Relaxed structures from a DFT study of these cases:
- a C dangling bond (backed by three Si) with added F near the interface of Al2O3 on 4H-SiC(0001)
- a C dangling bond (backed by three Si) near the interface of Al2O3 on 4H-SiC(0001)

They can include metastable forms and reference structures, such as a clean host or a free molecule. Learned potentials proposed many of the starting structures, and made any amorphous part.

A periodic cell (Al50C75FH3O81Si75, charge -1, net moment 1 μB), relaxed in r2SCAN:
285
Lattice="11.0974 0 0 -0.4268 11.0892 0 0.2194 0.2714 24.2736" pbc="T T T"
C 8.148 0.783 0.115
C 4.272 4.391 0.095
C 10.297 3.053 0.233
C 7.298 3.723 0.234
C 0.408 8.166 0.197
C 5.566 9.61 0.212
C 0.04 0.07 0.313
C 6.47 6.657 0.258
C 3.414 7.48 0.272
C 8.654 8.908 0.278
C 2.553 10.4 0.334
C 5.153 1.48 0.361
C 2.145 2.182 0.403
C 1.27 5.182 0.355
C 9.438 5.956 0.438
Si 4.719 6.143 0.735
Si 6.482 0.227 0.831
Si 8.575 2.504 0.801
Si 5.583 3.273 0.828
Si 6.868 8.386 0.815
Si 8.967 10.668 0.845
Si 0.405 1.818 0.93
Si 2.622 3.951 0.864
Si 7.706 5.432 0.91
Si 1.686 6.968 0.85
Si 3.903 9.162 0.916
Si 0.844 9.838 0.909
Si 3.447 1.004 0.992
Si 9.889 7.676 0.986
Si 10.686 4.713 1.056
C 6.447 0.281 2.744
C 8.575 2.501 2.74
C 5.575 3.244 2.747
C 4.712 6.196 2.696
C 6.886 8.423 2.735
C 3.452 1.027 2.842
C 0.455 1.781 2.814
C 2.595 3.983 2.777
C 7.71 5.451 2.801
C 1.727 6.941 2.767
C 9.856 7.686 2.847
C 3.869 9.176 2.791
C 0.877 9.895 2.795
C 9.003 10.656 2.756
C 10.695 4.719 2.888
Si 1.729 0.531 3.429
Si 9.834 1.284 3.415
Si 6.866 2.014 3.373
Si 3.883 2.77 3.42
Si 8.974 4.215 3.44
Si 5.993 4.974 3.387
Si 3.023 5.717 3.382
Si 8.137 7.182 3.417
Si 5.162 7.917 3.362
Si 2.163 8.661 3.415
Si 10.268 9.418 3.429
Si 7.297 10.143 3.389
Si 4.323 10.881 3.423
Si 0.899 3.496 3.452
Si 0.039 6.458 3.459
C 1.739 0.535 5.315
C 9.846 1.285 5.313
C 6.86 2.016 5.285
C 3.88 2.762 5.313
C 0.898 3.496 5.334
C 8.988 4.229 5.329
C 6.001 4.979 5.292
C 3.024 5.717 5.294
C 0.039 6.457 5.339
C 8.139 7.192 5.313
C 5.159 7.926 5.278
C 2.169 8.666 5.31
C 10.274 9.421 5.316
C 7.292 10.147 5.291
C 4.309 10.887 5.31
Si 6.442 0.29 5.924
Si 3.452 1.033 5.929
Si 0.462 1.77 5.941
Si 8.558 2.51 5.942
Si 5.59 3.256 5.926
Si 2.604 3.996 5.941
Si 10.704 4.727 5.95
Si 7.708 5.469 5.936
Si 4.729 6.209 5.927
Si 1.749 6.942 5.945
Si 9.847 7.692 5.939
Si 6.859 8.424 5.929
Si 3.882 9.158 5.928
Si 0.89 9.898 5.938
Si 8.993 10.648 5.934
C 6.435 0.29 7.809
C 3.453 1.036 7.811
C 0.467 1.769 7.823
C 8.556 2.514 7.831
C 5.596 3.263 7.816
C 2.604 3.996 7.829
C 10.706 4.73 7.833
C 7.719 5.478 7.822
C 4.734 6.214 7.824
C 1.75 6.94 7.833
C 9.852 7.697 7.817
C 6.858 8.429 7.821
C 3.88 9.165 7.823
C 0.896 9.894 7.82
C 8.995 10.651 7.816
Si 5.165 1.536 8.435
Si 10.272 2.998 8.446
Si 10.713 11.125 8.442
Si 8.13 0.782 8.452
Si 2.18 2.27 8.45
Si 7.293 3.771 8.48
Si 4.314 4.487 8.46
Si 1.318 5.218 8.471
Si 9.425 5.979 8.46
Si 6.444 6.703 8.472
Si 3.455 7.443 8.469
Si 0.464 8.167 8.46
Si 8.566 8.925 8.454
Si 5.584 9.659 8.474
Si 2.6 10.401 8.453
C 8.116 0.779 10.344
C 5.164 1.548 10.302
C 10.265 2.989 10.325
C 9.443 5.999 10.332
C 8.566 8.936 10.332
C 2.601 10.412 10.349
C 10.722 11.114 10.324
C 2.187 2.275 10.355
C 7.301 3.793 10.403
C 4.313 4.484 10.359
C 1.317 5.205 10.377
C 6.452 6.704 10.361
C 3.449 7.445 10.37
C 0.475 8.158 10.354
C 5.577 9.661 10.385
Si 3.475 1.05 10.945
Si 0.466 1.76 10.906
Si 8.551 2.502 10.905
Si 8.996 10.655 10.928
Si 6.4 0.305 10.989
Si 5.594 3.256 10.979
Si 2.608 3.996 10.967
Si 10.678 4.729 10.96
Si 4.75 6.216 10.968
Si 1.746 6.919 10.986
Si 9.852 7.722 10.979
Si 6.865 8.427 11.014
Si 3.869 9.172 10.986
Si 0.904 9.878 10.956
Si 7.772 5.544 11.063
H 0.489 1.722 12.381
O 10.562 4.679 12.545
H 4.715 6.189 12.461
O 6.204 0.406 12.624
O 3.593 1.113 12.606
O 8.459 2.428 12.561
O 5.559 3.149 12.642
O 2.719 4.001 12.642
O 1.845 6.88 12.65
O 9.759 7.909 12.631
O 6.912 8.315 12.612
O 3.751 9.283 12.637
O 0.901 9.686 12.598
O 9.104 10.745 12.559
O 7.991 5.733 12.689
Al 4.278 10.897 13.546
Al 8.126 7.479 13.576
Al 6.898 2.312 13.7
Al 3.803 2.771 13.66
Al 9.358 4.126 13.702
Al 2.053 8.528 13.691
Al 10.219 9.461 13.718
Al 9.6 1.071 13.758
Al 2.57 5.455 13.931
O 10.341 2.654 14.171
O 10.563 11.178 14.393
O 7.988 1.015 14.579
O 5.015 1.774 14.622
O 7.742 3.745 14.569
O 8.728 8.948 14.628
O 2.759 10.224 14.621
O 2.138 1.833 14.711
O 3.875 4.351 14.743
O 2.926 7.123 14.735
O 0.516 8.789 14.791
O 1.245 4.641 14.936
Al 1.176 11.166 14.864
Al 0.753 2.889 15.027
O 9.731 5.259 15.107
O 5.252 10.341 15.098
O 7.62 6.869 15.238
Al 7.845 5.162 15.692
Al 6.714 11.168 15.759
Al 0.135 5.577 15.971
Al 3.915 9.618 16.079
Al 8.169 8.407 16.245
Al 4.787 1.46 16.334
Al 4.428 4.434 16.413
Al 2.87 7.201 16.504
O 0.066 2.433 16.628
O 6.222 4.437 16.551
O 1.012 6.945 16.627
Al 0.429 8.68 16.631
O 0.708 10.797 16.612
O 6.477 1.453 16.794
O 4.557 8.003 16.874
O 2.363 8.94 16.853
O 7.378 10.027 16.919
O 3.609 11.131 17.036
O 9.745 8.551 17.109
O 4.074 2.837 17.195
O 8.694 4.914 17.349
O 3.236 5.559 17.265
Al 7.103 3.055 17.447
Al 0.359 1.018 17.639
O 0.281 4.799 17.621
Al 10.103 3.54 17.696
O 7.276 7.448 17.736
O 8.712 2.428 17.831
Al 2.046 10.543 17.834
Al 5.618 7.778 18.291
O 1.989 1.18 18.395
Al 1.837 5.231 18.417
Al 8.454 6.316 18.437
O 0.587 9.04 18.61
O 9.817 11.219 18.594
Al 3.361 2.255 18.72
Al 7.104 10.322 18.689
Al 9.895 8.99 18.923
O 6.502 3.47 19.031
O 5.53 9.521 18.953
O 10.673 2.635 19.209
O 2.337 3.643 19.232
Al 9.21 1.435 19.325
O 9.725 7.149 19.349
O 2.698 10.086 19.367
O 7.439 0.842 19.493
O 4.677 1.297 19.587
O 5.328 6.454 19.575
O 8.211 9.333 19.595
O 1.677 6.502 19.67
Al 1.805 8.47 19.822
Al 4.305 10.555 19.77
O 7.973 5.488 19.893
Al 6.264 4.933 20.11
Al 6.125 2.231 20.247
Al 1.023 2.862 20.186
O 3.406 8.228 20.586
O 5.104 3.658 20.93
Al 9.365 6.277 20.923
O 1.296 1.297 21.021
O 10.196 9.626 20.993
Al 4.425 6.99 21.09
O 9.569 1.114 21.179
O 0.589 4.244 21.161
Al 1.485 5.847 21.417
Al 8.478 9.226 21.398
Al 10.622 11.295 21.422
O 1.356 9.085 21.523
O 4.47 10.367 21.518
O 7.331 2.437 21.697
O 3.349 5.673 21.654
O 10.983 6.856 21.703
O 8.323 7.473 21.751
O 5.751 7.963 21.876
O 6.534 5.31 21.956
O 7.232 10.401 21.96
O 9.239 4.738 22.065
Al 3 9.386 22.059
Al 8.208 0.993 22.346
O 2.884 2.879 22.288
Al 4.082 4.152 22.321
Al 7.645 4.024 22.537
Al -0.042 8.502 22.484
Al 5.723 9.656 22.516
Al 6.915 6.891 22.607
Al 2.149 1.371 22.667
Al 10.812 4.23 22.731
O 0.486 0.559 23.134
O 3.535 8.098 23.135
O 9.362 9.258 23.144
O 2.611 10.905 23.122
F 5.287 1.693 23.168
O 1.159 5.267 23.215
H 9.707 6.277 23.624

A periodic cell (Al50C75FH3O81Si75), relaxed in HSE06:
285
Lattice="11.0974 0 0 -0.4268 11.0892 0 0.2194 0.2714 24.2736" pbc="T T T"
C 8.155 0.783 0.113
C 10.308 3.066 0.228
C 7.3 3.732 0.209
C 4.262 4.415 0.167
C 6.474 6.646 0.238
C 0.419 8.182 0.207
C 5.574 9.606 0.213
C 0.062 0.087 0.295
C 2.22 2.29 0.331
C 3.419 7.492 0.286
C 8.671 8.909 0.256
C 2.565 10.418 0.336
C 5.173 1.463 0.371
C 1.273 5.208 0.374
C 9.445 5.962 0.435
Si 8.583 2.507 0.793
Si 5.596 3.266 0.835
Si 4.726 6.168 0.769
Si 6.883 8.384 0.805
Si 8.981 10.672 0.838
Si 6.499 0.218 0.856
Si 0.438 1.847 0.907
Si 7.714 5.433 0.908
Si 1.692 6.988 0.871
Si 3.914 9.172 0.934
Si 0.855 9.85 0.921
Si 3.469 1.025 1.016
Si 2.628 4.029 0.981
Si 9.897 7.683 0.991
Si 10.691 4.726 1.065
C 8.587 2.506 2.727
C 5.588 3.242 2.745
C 4.725 6.206 2.709
C 6.9 8.422 2.724
C 9.019 10.66 2.744
C 6.463 0.277 2.754
C 3.458 1.036 2.849
C 0.486 1.792 2.785
C 2.605 4 2.834
C 7.719 5.452 2.794
C 1.738 6.949 2.778
C 9.867 7.69 2.847
C 3.88 9.184 2.8
C 0.889 9.905 2.797
C 10.704 4.725 2.893
Si 1.741 0.538 3.434
Si 9.855 1.291 3.398
Si 6.883 2.013 3.375
Si 3.9 2.773 3.439
Si 8.983 4.218 3.439
Si 6.005 4.977 3.389
Si 3.036 5.739 3.412
Si 8.148 7.184 3.415
Si 5.178 7.927 3.369
Si 2.174 8.67 3.424
Si 10.28 9.423 3.429
Si 7.314 10.143 3.389
Si 4.335 10.888 3.432
Si 0.902 3.502 3.467
Si 0.048 6.463 3.466
C 1.749 0.541 5.314
C 9.862 1.289 5.295
C 6.874 2.018 5.279
C 3.894 2.765 5.319
C 0.905 3.496 5.338
C 8.998 4.231 5.322
C 6.011 4.98 5.287
C 3.035 5.726 5.306
C 0.049 6.459 5.339
C 8.15 7.194 5.304
C 5.171 7.933 5.276
C 2.179 8.672 5.312
C 10.286 9.425 5.311
C 7.307 10.148 5.284
C 4.319 10.892 5.311
Si 6.455 0.292 5.919
Si 3.462 1.035 5.932
Si 0.472 1.771 5.943
Si 8.572 2.51 5.933
Si 5.606 3.258 5.925
Si 2.614 4 5.943
Si 10.711 4.73 5.949
Si 7.719 5.471 5.929
Si 4.743 6.215 5.927
Si 1.757 6.949 5.95
Si 9.857 7.696 5.935
Si 6.873 8.427 5.924
Si 3.892 9.163 5.929
Si 0.899 9.902 5.939
Si 9.006 10.652 5.927
C 6.445 0.29 7.8
C 3.462 1.038 7.809
C 0.477 1.77 7.821
C 8.568 2.512 7.818
C 5.609 3.263 7.808
C 2.614 3.997 7.825
C 10.714 4.729 7.828
C 7.731 5.48 7.808
C 4.745 6.217 7.814
C 1.757 6.942 7.83
C 9.861 7.7 7.808
C 6.869 8.431 7.808
C 3.887 9.167 7.819
C 0.906 9.897 7.817
C 9.005 10.654 7.807
Si 8.138 0.783 8.444
Si 5.175 1.534 8.426
Si 2.19 2.27 8.45
Si 10.28 2.996 8.439
Si 4.326 4.49 8.444
Si 9.435 5.981 8.448
Si 8.575 8.927 8.442
Si 10.721 11.126 8.438
Si 7.31 3.772 8.463
Si 1.326 5.218 8.465
Si 6.456 6.705 8.457
Si 3.463 7.444 8.458
Si 0.471 8.17 8.454
Si 5.594 9.657 8.462
Si 2.608 10.406 8.453
C 8.117 0.778 10.335
C 5.175 1.549 10.292
C 10.269 2.983 10.314
C 4.327 4.485 10.335
C 9.453 5.999 10.316
C 6.462 6.703 10.338
C 0.481 8.158 10.344
C 8.571 8.936 10.316
C 10.727 11.112 10.316
C 2.196 2.276 10.354
C 7.32 3.796 10.377
C 1.324 5.201 10.368
C 3.454 7.441 10.352
C 5.583 9.654 10.364
C 2.607 10.419 10.351
Si 0.472 1.758 10.899
Si 8.555 2.499 10.9
Si 5.618 3.261 10.928
Si 2.624 3.999 10.948
Si 10.681 4.722 10.944
Si 4.761 6.217 10.944
Si 0.906 9.877 10.95
Si 8.998 10.653 10.91
Si 6.402 0.294 10.977
Si 3.488 1.061 10.953
Si 7.782 5.546 11.038
Si 1.751 6.917 10.97
Si 9.855 7.721 10.962
Si 6.872 8.422 10.996
Si 3.875 9.165 10.958
H 0.495 1.716 12.373
H 4.733 6.19 12.434
O 10.558 4.656 12.525
O 9.086 10.737 12.541
O 6.18 0.358 12.604
O 3.629 1.149 12.623
O 8.447 2.429 12.557
O 5.602 3.181 12.597
O 2.776 4.015 12.624
O 1.84 6.874 12.63
O 9.752 7.902 12.611
O 6.911 8.298 12.592
O 3.752 9.262 12.607
O 0.892 9.678 12.591
O 7.986 5.733 12.66
Al 4.255 10.837 13.484
Al 3.995 2.885 13.562
Al 8.113 7.44 13.553
Al 6.908 2.347 13.737
Al 9.369 4.088 13.683
Al 2.023 8.498 13.673
Al 10.181 9.438 13.691
Al 9.573 1.042 13.753
Al 2.562 5.428 13.927
O 10.338 2.612 14.151
O 10.499 11.124 14.404
O 7.961 1.022 14.592
O 5.112 1.919 14.627
O 7.746 3.766 14.564
O 8.71 8.911 14.609
O 2.727 10.155 14.593
O 3.923 4.385 14.724
O 2.891 7.093 14.72
O 2.054 1.7 14.845
O 0.49 8.779 14.774
O 1.265 4.568 14.942
Al 1.113 11.07 14.866
Al 0.727 2.814 15.055
O 9.762 5.213 15.071
O 5.172 10.423 15.108
O 7.635 6.831 15.235
Al 7.914 5.137 15.714
Al 6.673 11.182 15.766
Al 0.147 5.512 15.962
Al 3.844 9.622 16.059
Al 8.154 8.393 16.215
Al 4.726 1.418 16.265
Al 4.438 4.408 16.408
Al 2.851 7.178 16.48
O 11.031 2.404 16.646
O 0.986 6.908 16.613
Al 0.398 8.642 16.603
O 0.628 10.707 16.618
O 6.234 4.388 16.662
O 4.535 8.013 16.832
O 2.325 8.9 16.846
O 6.394 1.397 16.852
O 7.365 10.017 16.885
O 3.503 11.128 17.014
O 9.719 8.496 17.133
O 4.053 2.806 17.169
O 8.829 5.051 17.326
O 3.247 5.547 17.257
Al 0.294 0.962 17.577
Al 6.905 2.966 17.606
O 0.32 4.74 17.614
Al 10.037 3.578 17.712
O 7.281 7.464 17.717
O 8.577 2.56 17.93
Al 1.969 10.475 17.852
Al 5.617 7.803 18.226
O 1.897 1.13 18.392
Al 1.853 5.2 18.397
Al 8.6 6.459 18.369
O 0.588 9.072 18.619
O 9.763 11.245 18.604
Al 3.303 2.179 18.652
Al 7.11 10.306 18.666
Al 9.899 9.049 18.943
O 5.528 9.505 18.918
O 10.566 2.686 19.248
O 6.298 3.512 19.224
O 2.32 3.591 19.202
Al 9.128 1.465 19.334
O 9.807 7.231 19.398
O 2.717 10.023 19.353
O 7.435 0.794 19.469
O 5.342 6.477 19.535
O 4.623 1.26 19.551
O 8.199 9.309 19.592
O 1.672 6.456 19.669
Al 4.315 10.537 19.732
O 8.103 5.547 19.796
Al 1.788 8.444 19.823
Al 6.441 5.117 19.976
Al 0.959 2.867 20.105
Al 5.87 2.283 20.458
O 3.359 8.141 20.617
Al 9.409 6.305 20.917
O 1.31 1.33 21.004
O 10.181 9.647 20.974
Al 4.419 6.924 21.077
O 9.535 1.142 21.196
O 0.675 4.186 21.218
O 4.7 3.255 21.299
Al 1.497 5.834 21.42
Al 8.471 9.202 21.392
Al 10.57 11.316 21.381
O 1.347 9.103 21.521
O 4.466 10.308 21.485
O 7.272 2.417 21.707
O 3.34 5.61 21.684
O 11.012 6.841 21.732
O 8.305 7.441 21.743
O 6.502 5.238 21.81
O 5.731 7.905 21.868
O 9.246 4.732 22.031
Al 3.013 9.313 22.043
O 7.225 10.366 21.967
Al 8.164 0.972 22.346
Al 7.647 3.998 22.505
Al 3.955 4.138 22.545
Al -0.029 8.505 22.509
Al 5.713 9.613 22.515
Al 2.106 1.148 22.579
Al 6.897 6.827 22.58
Al 10.819 4.246 22.743
O 0.488 0.507 23.103
O 2.669 2.727 23.115
O 9.368 9.222 23.135
O 2.642 10.846 23.125
F 5.307 1.549 23.218
O 1.197 5.257 23.244
O 3.549 8.081 23.161
H 9.713 6.28 23.621

A periodic cell (Al50C75FH3O81Si75, charge -1, net moment 1 μB), relaxed in HSE06:
285
Lattice="11.0974 0 0 -0.4268 11.0892 0 0.2194 0.2714 24.2736" pbc="T T T"
C 8.143 0.815 0.074
C 10.316 3.096 0.234
C 7.313 3.779 0.21
C 4.26 4.459 0.201
C 6.475 6.679 0.248
C 0.439 8.209 0.231
C 8.69 8.936 0.243
C 5.563 9.636 0.191
C 0.067 0.112 0.304
C 3.416 7.514 0.346
C 2.214 2.319 0.355
C 1.278 5.241 0.391
C 2.579 10.454 0.359
C 5.173 1.544 0.476
C 9.453 6 0.452
Si 6.477 0.272 0.782
Si 8.579 2.529 0.77
Si 5.604 3.306 0.829
Si 4.73 6.2 0.795
Si 6.884 8.423 0.785
Si 8.97 10.711 0.808
Si 0.44 1.873 0.917
Si 7.719 5.47 0.916
Si 1.696 7.013 0.911
Si 3.922 9.205 0.948
Si 0.865 9.883 0.934
Si 3.488 1.07 1.006
Si 2.629 4.059 0.998
Si 9.906 7.718 0.999
Si 10.693 4.756 1.072
C 6.457 0.308 2.732
C 8.586 2.533 2.721
C 4.729 6.236 2.733
C 6.901 8.454 2.718
C 9.017 10.688 2.732
C 0.482 1.818 2.796
C 5.595 3.288 2.762
C 7.722 5.485 2.805
C 1.734 6.974 2.81
C 3.884 9.213 2.816
C 0.893 9.933 2.81
C 3.455 1.067 2.856
C 2.604 4.028 2.851
C 10.705 4.752 2.903
C 9.869 7.72 2.856
Si 1.743 0.568 3.438
Si 9.85 1.317 3.392
Si 6.88 2.04 3.362
Si 3.906 2.801 3.441
Si 8.981 4.243 3.437
Si 6.009 5.01 3.402
Si 3.038 5.765 3.427
Si 8.148 7.217 3.413
Si 5.182 7.958 3.374
Si 2.177 8.698 3.435
Si 10.277 9.455 3.427
Si 7.309 10.177 3.37
Si 4.337 10.922 3.427
Si 0.901 3.527 3.474
Si 0.044 6.489 3.479
C 1.748 0.565 5.321
C 9.859 1.312 5.296
C 6.873 2.041 5.277
C 3.893 2.79 5.326
C 0.903 3.52 5.347
C 8.996 4.253 5.325
C 6.012 5.007 5.301
C 3.035 5.749 5.32
C 8.148 7.22 5.307
C 5.171 7.958 5.284
C 2.178 8.696 5.323
C 10.284 9.45 5.314
C 7.304 10.174 5.277
C 4.319 10.918 5.313
C 0.045 6.482 5.352
Si 6.454 0.316 5.915
Si 3.462 1.059 5.932
Si 0.468 1.793 5.944
Si 8.568 2.532 5.93
Si 5.606 3.28 5.925
Si 2.613 4.022 5.949
Si 7.72 5.495 5.931
Si 4.743 6.239 5.933
Si 9.854 7.721 5.936
Si 6.872 8.454 5.922
Si 3.893 9.189 5.93
Si 0.897 9.927 5.94
Si 9.002 10.676 5.923
Si 10.708 4.751 5.953
Si 1.754 6.971 5.956
C 6.443 0.309 7.8
C 3.459 1.056 7.813
C 0.474 1.788 7.825
C 8.565 2.531 7.819
C 5.607 3.281 7.813
C 2.611 4.015 7.833
C 10.711 4.747 7.833
C 7.729 5.499 7.813
C 4.742 6.236 7.821
C 1.754 6.96 7.838
C 9.857 7.719 7.811
C 6.867 8.452 7.809
C 3.886 9.187 7.823
C 0.902 9.916 7.82
C 9.001 10.673 7.807
Si 8.136 0.801 8.443
Si 5.173 1.552 8.426
Si 10.276 3.013 8.441
Si 4.324 4.507 8.449
Si 8.571 8.945 8.442
Si 10.717 11.144 8.44
Si 2.187 2.287 8.452
Si 7.306 3.789 8.465
Si 1.323 5.234 8.472
Si 9.433 5.998 8.451
Si 6.453 6.724 8.457
Si 3.46 7.462 8.462
Si 0.467 8.188 8.456
Si 5.593 9.677 8.462
Si 2.605 10.423 8.454
C 8.115 0.791 10.334
C 5.171 1.561 10.294
C 10.264 2.994 10.315
C 4.323 4.498 10.343
C 9.448 6.01 10.319
C 6.457 6.718 10.336
C 0.475 8.172 10.343
C 8.567 8.948 10.316
C 10.723 11.126 10.32
C 2.193 2.289 10.357
C 7.314 3.806 10.382
C 1.318 5.213 10.377
C 3.45 7.456 10.355
C 5.583 9.67 10.365
C 2.603 10.431 10.351
Si 0.468 1.771 10.902
Si 8.552 2.51 10.902
Si 5.612 3.271 10.938
Si 4.758 6.233 10.947
Si 8.994 10.663 10.91
Si 6.4 0.31 10.978
Si 3.483 1.069 10.951
Si 2.62 4.011 10.954
Si 10.672 4.731 10.95
Si 7.773 5.558 11.036
Si 1.745 6.933 10.971
Si 9.85 7.732 10.96
Si 6.869 8.434 10.998
Si 3.875 9.18 10.959
Si 0.903 9.888 10.953
H 0.492 1.731 12.375
H 4.734 6.206 12.436
O 10.533 4.644 12.528
O 9.073 10.731 12.541
O 6.185 0.385 12.609
O 3.622 1.149 12.619
O 8.442 2.426 12.559
O 5.591 3.172 12.607
O 2.775 4.013 12.631
O 1.826 6.891 12.627
O 9.743 7.898 12.608
O 6.905 8.303 12.593
O 3.77 9.276 12.603
O 0.893 9.685 12.591
O 7.962 5.74 12.654
Al 4.257 10.844 13.497
Al 3.986 2.856 13.57
Al 8.094 7.421 13.556
Al 6.897 2.311 13.732
Al 9.355 4.051 13.689
Al 2.01 8.481 13.677
Al 10.162 9.416 13.696
Al 9.564 1.016 13.768
Al 2.56 5.387 13.955
O 10.329 2.583 14.158
O 10.484 11.096 14.41
O 7.953 0.996 14.598
O 5.092 1.86 14.625
O 7.725 3.741 14.559
O 8.692 8.883 14.61
O 2.723 10.132 14.587
O 3.92 4.336 14.743
O 2.887 7.05 14.719
O 2.04 1.666 14.84
O 0.477 8.759 14.76
O 1.252 4.528 14.944
Al 1.102 11.035 14.869
Al 0.713 2.774 15.075
O 9.746 5.173 15.069
O 5.175 10.385 15.104
O 7.626 6.793 15.233
Al 7.903 5.096 15.732
Al 6.67 11.151 15.777
Al 0.125 5.468 15.967
Al 3.843 9.575 16.054
Al 8.146 8.356 16.222
Al 4.722 1.371 16.277
Al 4.438 4.355 16.431
Al 2.835 7.133 16.483
O 0.963 6.871 16.589
Al 0.383 8.605 16.59
O 0.624 10.669 16.613
O 11.016 2.349 16.659
O 6.231 4.333 16.699
O 4.523 7.97 16.836
O 2.306 8.854 16.801
O 6.388 1.357 16.868
O 7.357 9.979 16.883
O 3.505 11.074 17.012
O 9.714 8.477 17.12
O 4.039 2.75 17.177
O 3.236 5.495 17.246
O 8.841 5.026 17.33
Al 0.298 0.915 17.599
O 0.322 4.679 17.599
Al 6.865 2.911 17.696
Al 10.027 3.534 17.737
O 7.275 7.416 17.706
Al 1.967 10.402 17.845
O 8.555 2.548 17.988
Al 5.618 7.766 18.228
O 1.914 1.043 18.407
Al 1.853 5.123 18.389
Al 8.587 6.418 18.387
O 0.576 9.052 18.609
O 9.74 11.206 18.589
Al 3.313 2.111 18.679
Al 7.109 10.273 18.671
Al 9.885 9.047 18.937
O 5.528 9.466 18.91
O 2.325 3.526 19.206
O 10.584 2.646 19.261
O 6.209 3.45 19.288
O 2.774 9.843 19.282
Al 9.129 1.433 19.386
O 9.809 7.206 19.383
O 7.44 0.747 19.488
O 5.334 6.456 19.548
O 4.603 1.211 19.593
O 1.645 6.382 19.613
O 8.183 9.247 19.565
Al 4.303 10.501 19.718
O 8.1 5.515 19.814
Al 1.724 8.421 19.851
Al 6.438 5.061 20.014
Al 0.961 2.849 20.14
Al 5.929 2.177 20.636
O 3.134 7.948 20.794
Al 9.449 6.323 20.923
O 10.169 9.611 20.919
O 1.315 1.311 21.013
Al 4.411 6.886 21.094
O 9.53 1.048 21.193
O 0.714 4.187 21.232
Al 1.563 5.849 21.395
Al 8.493 9.163 21.368
O 4.376 10.112 21.422
Al 10.582 11.262 21.411
O 7.571 2.659 21.544
O 4.776 3.144 21.495
O 1.305 9.304 21.535
O 3.38 5.519 21.665
O 0.006 6.915 21.685
O 8.316 7.425 21.75
O 6.504 5.273 21.833
O 5.683 7.898 21.883
F 6.135 0.941 22.026
O 7.29 10.254 21.98
O 9.336 4.847 22.07
Al 2.965 9.259 22.105
Al 8.016 0.991 22.246
Al 7.738 4.095 22.5
Al 0.003 8.533 22.527
Al 5.712 9.662 22.47
Al 2.137 1.134 22.574
Al 3.977 4.112 22.609
Al 6.883 6.86 22.584
Al 10.876 4.269 22.758
O 0.52 0.509 23.119
O 2.649 2.727 23.141
O 9.422 9.215 23.13
O 2.718 10.875 23.149
O 3.473 8.027 23.225
O 1.218 5.306 23.253
H 9.715 6.309 23.638
